Relaxed structures from a DFT study of CH3NH adsorbed on Si/Ti-terminated Ti5Si3(0001)

They can include metastable forms and reference structures, such as a clean host or a free molecule. Learned potentials proposed many of the starting structures, and made any amorphous part.

A slab (CH4NSi36Ti54, net moment 3.8 μB), relaxed in rev-vdW-DF2 with the first 48 atoms held:
96
Lattice="12.894 0 0 -6.447 11.1665 0 0 0 25" pbc="T T F"
Si 6.447 0.807 6
Si 2.525 1.458 6
Si 10.369 1.458 6
Ti 0 1.858 6
Ti 4.838 2.793 6
Ti 8.056 2.793 6
Si 0 4.529 6
Si 3.922 5.18 6
Si 8.972 5.18 6
Ti 6.447 5.58 6
Ti -1.609 6.515 6
Ti 1.609 6.515 6
Si 6.447 8.251 6
Si -2.525 8.902 6
Si 2.525 8.902 6
Ti 0 9.303 6
Ti -4.838 10.237 6
Ti 4.838 10.237 6
Ti 4.298 0 7.276
Ti 8.596 0 7.276
Ti -2.149 3.722 7.276
Ti 2.149 3.722 7.276
Ti -4.298 7.444 7.276
Ti 4.298 7.444 7.276
Ti 1.609 0.929 8.552
Ti 11.285 0.929 8.552
Ti 6.447 1.864 8.552
Si 3.922 2.264 8.552
Si 8.972 2.264 8.552
Si 0 2.915 8.552
Ti 4.838 4.651 8.552
Ti 8.056 4.651 8.552
Ti 0 5.586 8.552
Si -2.525 5.987 8.552
Si 2.525 5.987 8.552
Si 6.447 6.637 8.552
Ti -1.609 8.373 8.552
Ti 1.609 8.373 8.552
Ti 6.447 9.308 8.552
Si -3.922 9.709 8.552
Si 3.922 9.709 8.552
Si 0 10.36 8.552
Ti 4.298 0 9.829
Ti 8.596 0 9.829
Ti -2.149 3.722 9.829
Ti 2.149 3.722 9.829
Ti -4.298 7.444 9.829
Ti 4.298 7.444 9.829
Ti 0 1.812 11.048
Ti -4.862 10.257 11.046
Ti 4.877 10.263 11.043
Si 6.444 0.781 11.081
Si 2.557 1.475 11.098
Si 10.339 1.474 11.125
Ti 4.867 2.811 11.084
Ti 8.026 2.81 11.089
Si 0 4.474 11.124
Si 3.896 5.193 11.083
Si 8.995 5.194 11.086
Ti 6.445 5.551 11.086
Ti -1.582 6.525 11.082
Ti 1.582 6.528 11.082
Si 6.449 8.224 11.127
Si -2.561 8.923 11.116
Si 2.568 8.929 11.126
Ti 0.001 9.275 11.078
Ti 4.324 0.031 12.536
Ti 8.552 0.038 12.538
Ti 2.194 3.718 12.537
Ti 10.693 3.725 12.542
Ti 4.313 7.396 12.53
Ti 8.58 7.408 12.535
Ti 1.556 0.858 13.45
Ti 6.436 1.845 13.476
Si -0.002 2.952 13.526
Ti 4.836 4.655 13.469
Ti 8.059 4.668 13.475
Ti -0.002 5.602 13.48
Ti -1.582 8.352 13.466
Ti 1.579 8.352 13.47
Ti 6.457 9.456 13.495
Si 3.87 9.675 13.514
Ti 11.288 0.88 13.554
Si -3.878 9.678 13.565
Si 3.94 2.271 13.703
Si 8.93 2.283 13.705
Si -2.499 6.002 13.694
Si 2.494 5.996 13.693
Si 6.445 6.627 13.699
Si -0.006 10.318 13.699
N 12.759 0.077 14.865
H 0.358 0.886 15.299
H 6.29 9.148 15.528
C 6.232 10.211 15.917
H 5.274 10.245 16.457
H -5.82 10.285 16.619

A slab (CH4NSi36Ti54, net moment 0.2 μB), relaxed in rev-vdW-DF2 with the first 48 atoms held:
96
Lattice="12.894 0 0 -6.447 11.1665 0 0 0 25" pbc="T T F"
Si 6.447 0.807 6
Si 2.525 1.458 6
Si 10.369 1.458 6
Ti 0 1.858 6
Ti 4.838 2.793 6
Ti 8.056 2.793 6
Si 0 4.529 6
Si 3.922 5.18 6
Si 8.972 5.18 6
Ti 6.447 5.58 6
Ti -1.609 6.515 6
Ti 1.609 6.515 6
Si 6.447 8.251 6
Si -2.525 8.902 6
Si 2.525 8.902 6
Ti 0 9.303 6
Ti -4.838 10.237 6
Ti 4.838 10.237 6
Ti 4.298 0 7.276
Ti 8.596 0 7.276
Ti -2.149 3.722 7.276
Ti 2.149 3.722 7.276
Ti -4.298 7.444 7.276
Ti 4.298 7.444 7.276
Ti 1.609 0.929 8.552
Ti 11.285 0.929 8.552
Ti 6.447 1.864 8.552
Si 3.922 2.264 8.552
Si 8.972 2.264 8.552
Si 0 2.915 8.552
Ti 4.838 4.651 8.552
Ti 8.056 4.651 8.552
Ti 0 5.586 8.552
Si -2.525 5.987 8.552
Si 2.525 5.987 8.552
Si 6.447 6.637 8.552
Ti -1.609 8.373 8.552
Ti 1.609 8.373 8.552
Ti 6.447 9.308 8.552
Si -3.922 9.709 8.552
Si 3.922 9.709 8.552
Si 0 10.36 8.552
Ti 4.298 0 9.829
Ti 8.596 0 9.829
Ti -2.149 3.722 9.829
Ti 2.149 3.722 9.829
Ti -4.298 7.444 9.829
Ti 4.298 7.444 9.829
Si 6.443 0.775 11.087
Si 2.555 1.478 11.072
Si 10.322 1.476 11.127
Ti 4.864 2.814 11.091
Ti 8.014 2.815 11.071
Si 0.005 4.505 11.09
Si 3.886 5.199 11.093
Si 8.984 5.199 11.07
Ti 6.436 5.553 11.08
Ti -1.595 6.536 11.085
Ti 1.59 6.543 11.072
Si 6.449 8.22 11.082
Si -2.56 8.925 11.104
Si 2.555 8.926 11.094
Ti -0.003 9.267 11.088
Ti -4.861 10.255 11.06
Ti 4.865 10.253 11.069
Ti -0.01 1.82 11.159
Ti 4.304 0.025 12.541
Ti -2.172 3.775 12.502
Ti 8.592 7.428 12.535
Ti 4.307 7.458 12.534
Ti 2.12 11.162 12.543
Ti 2.151 3.715 12.554
Ti 1.639 0.909 13.415
Ti -0.001 5.658 13.42
Ti 6.444 9.341 13.43
Ti 6.446 1.855 13.468
Ti 4.818 4.672 13.465
Ti 8.059 4.665 13.451
Ti -1.625 8.384 13.479
Ti 1.622 8.388 13.474
Ti 11.273 0.956 13.56
Si 8.943 2.29 13.635
Si -3.94 9.713 13.63
Si 3.962 2.295 13.701
Si -0.036 3.002 13.684
Si -2.492 6.02 13.709
Si 2.499 6.014 13.666
Si 6.444 6.611 13.677
Si 3.945 9.744 13.662
Si -0.01 10.319 13.693
N -0.594 1.955 15.178
H 0.982 0.541 15.54
H -1.248 2.517 15.737
C 0.441 1.373 16.055
H 1.171 2.121 16.404
H -0.019 0.876 16.923
